Relaxed surfaces of ZrScC (F-43m)

Miller indices refer to the conventional cell with roughly a = 9.4 Å. A slab's termination, or an adsorbate's site, needn't be the most stable one. Unless it was free, the lattice is the bulk crystal's, which may come from another functional.

A (111) slab (8 C, 8 Sc and 8 Zr atoms), relaxed in r2SCAN with the first 12 atoms held:
24
Lattice="6.6623 0 0 -3.3311 5.7697 0 0 0 24.4398" pbc="T T F"
C -1.634 2.903 10.169
C 1.634 2.903 10.169
C 0 5.734 10.169
Zr 0 3.846 11.444
Sc 1.767 1.02 11.5
Sc 4.895 1.02 11.5
Sc 3.331 3.729 11.5
C 3.331 1.923 12.94
Zr 3.331 0.092 14.294
Zr 1.745 2.839 14.294
Zr 4.917 2.839 14.294
Sc 0 0 14.386
C 0 3.846 7.753
Zr 0 2.049 8.843
Zr -1.557 4.745 8.843
Zr 1.557 4.745 8.843
Sc 3.331 1.923 8.973
C 1.686 0.973 15.637
C 4.977 0.973 15.637
C 3.331 3.823 15.637
Sc 0 1.865 16.852
Zr 3.331 1.923 16.872
Sc -1.716 4.837 16.852
Sc 1.716 4.837 16.852

A (100) slab (12 C, 12 Sc and 12 Zr atoms), relaxed in r2SCAN:
36
Lattice="6.6623 0 0 0 6.6623 0 0 0 26.921" pbc="T T F"
Sc 1.828 0 7.614
Sc 4.834 0 7.614
C 3.331 1.683 7.664
Zr 1.778 3.331 7.717
Zr 4.885 3.331 7.717
C 3.331 4.98 7.664
Zr 3.331 1.737 9.929
C 1.688 3.331 9.914
C 4.974 3.331 9.914
Zr 3.331 4.925 9.929
Sc 0 1.771 9.985
Sc 0 4.891 9.985
Sc 1.555 3.331 12.229
Sc 5.108 3.331 12.229
Zr 1.584 0 12.348
Zr 5.078 0 12.348
C 0 1.636 12.298
C 0 5.026 12.298
C 1.636 0 14.623
C 5.026 0 14.623
Zr 0 1.584 14.573
Zr 0 5.078 14.573
Sc 3.331 1.555 14.692
Sc 3.331 5.108 14.692
Sc 1.771 0 16.936
Sc 4.891 0 16.936
C 3.331 1.688 17.007
Zr 1.737 3.331 16.992
Zr 4.925 3.331 16.992
C 3.331 4.974 17.007
Zr 3.331 1.778 19.204
Zr 3.331 4.885 19.204
Sc 0 1.828 19.307
C 1.683 3.331 19.257
C 4.98 3.331 19.257
Sc 0 4.834 19.307

A (311) slab (16 C, 16 Sc and 16 Zr atoms), relaxed in r2SCAN with the first 17 atoms held:
48
Lattice="6.6623 0 0 -3.3311 11.0481 0 0 0 27.0618" pbc="T T F"
C 3.331 2.975 11.735
Sc 1.767 4.55 12.373
Sc 4.895 4.55 12.373
Zr 0 10.14 12.421
Sc 3.331 10.105 12.546
C 1.697 0.512 13.128
C 4.965 0.512 13.128
C 3.331 6.045 13.182
Zr 3.331 1.961 13.774
Sc 0 1.886 13.88
Zr -1.745 7.509 13.909
Zr 1.745 7.509 13.909
C 3.331 9.002 14.575
Sc -1.767 10.577 15.214
Sc 1.767 10.577 15.214
Zr 3.331 5.118 15.262
Sc 0 5.083 15.387
C 0 5.267 7.757
Zr -1.539 6.573 8.292
Zr 1.539 6.573 8.292
C 0 8.026 9.011
Zr 0 4.175 9.57
Sc -1.519 9.581 9.623
Sc 1.519 9.581 9.623
Sc 3.331 4.131 9.732
C -1.63 5.559 10.284
C 1.63 5.559 10.284
C 0 11.037 10.346
Zr 0 7.005 11.033
Zr 1.752 1.449 11.092
Zr 4.911 1.449 11.092
Sc 3.331 6.922 11.063
C 0 1.012 16.005
C -1.673 6.565 16.019
C 1.673 6.565 16.019
Sc 0 7.973 16.59
Zr 3.331 8.015 16.579
Zr 1.59 2.509 16.694
Zr 5.072 2.509 16.694
C 0 4.027 17.434
Zr 0 0.143 18.036
Sc -1.622 5.479 18.001
Sc 1.622 5.479 18.001
Sc 3.331 0.136 18.139
C 1.632 1.514 18.762
C 5.031 1.514 18.762
Sc 3.331 2.847 19.359
Zr 0 2.935 19.353

A (211) slab (24 C, 24 Sc and 24 Zr atoms), relaxed in r2SCAN with the first 30 atoms held:
72
Lattice="6.6623 0 0 0 16.3192 0 0 0 28.4266" pbc="T T F"
Sc 1.767 3.441 12.213
Sc 4.895 3.441 12.213
Zr 1.586 11.527 12.318
Zr 5.076 11.527 12.318
C 1.697 15.652 12.254
C 4.965 15.652 12.254
Zr 3.331 0.648 13.142
Sc 0 0.556 13.234
Zr 0 8.937 13.234
C 0 12.881 13.234
C 3.331 4.773 13.27
Sc 3.331 8.881 13.351
Sc 1.564 14.321 14.137
Sc 5.098 14.321 14.137
Zr 1.745 6.087 14.241
Zr 4.917 6.087 14.241
C 1.634 10.212 14.177
C 5.028 10.212 14.177
Zr 0 11.527 15.065
Zr 3.331 3.497 15.157
C 3.331 7.441 15.157
Sc 3.331 11.435 15.157
C 0 15.652 15.193
Sc 0 3.441 15.274
C 1.697 4.773 16.1
C 4.965 4.773 16.1
Sc 1.767 8.881 16.06
Sc 4.895 8.881 16.06
Zr 1.586 0.648 16.164
Zr 5.076 0.648 16.164
C 0 4.989 7.785
Zr 1.54 6.171 8.551
Zr 5.123 6.171 8.551
Zr 0 3.591 9.37
Sc 3.331 3.51 9.52
C 0 7.469 9.515
C 3.331 15.74 9.663
C 1.631 4.805 10.328
C 5.031 4.805 10.328
Zr 1.774 0.636 10.387
Zr 4.888 0.636 10.387
Sc 1.519 8.895 10.382
Sc 5.143 8.895 10.382
C 3.331 2.011 11.287
Sc 3.331 6.009 11.336
Zr 0 6.099 11.324
C 0 10.203 11.347
Zr 3.331 14.398 11.288
Sc 0 14.33 11.463
Sc 0 6.058 16.956
Zr 3.331 6.113 16.953
C 0 2.029 17.102
C 3.331 10.205 17.096
Zr 0 14.392 17.081
Sc 3.331 14.338 17.187
Sc 1.614 3.406 17.902
Sc 5.048 3.406 17.902
Zr 1.741 11.561 18.032
Zr 4.921 11.561 18.032
C 1.644 15.662 18.062
C 5.019 15.662 18.062
Sc 3.331 0.601 18.881
Zr 0 0.666 18.899
Zr 3.331 8.993 18.938
Sc 0 8.965 19.037
C 3.331 12.925 19.025
Sc 1.716 14.257 19.846
Sc 4.947 14.257 19.846
C 1.698 10.22 19.888
C 4.964 10.22 19.888
Sc 0 11.422 20.715
Zr 3.331 11.509 20.723
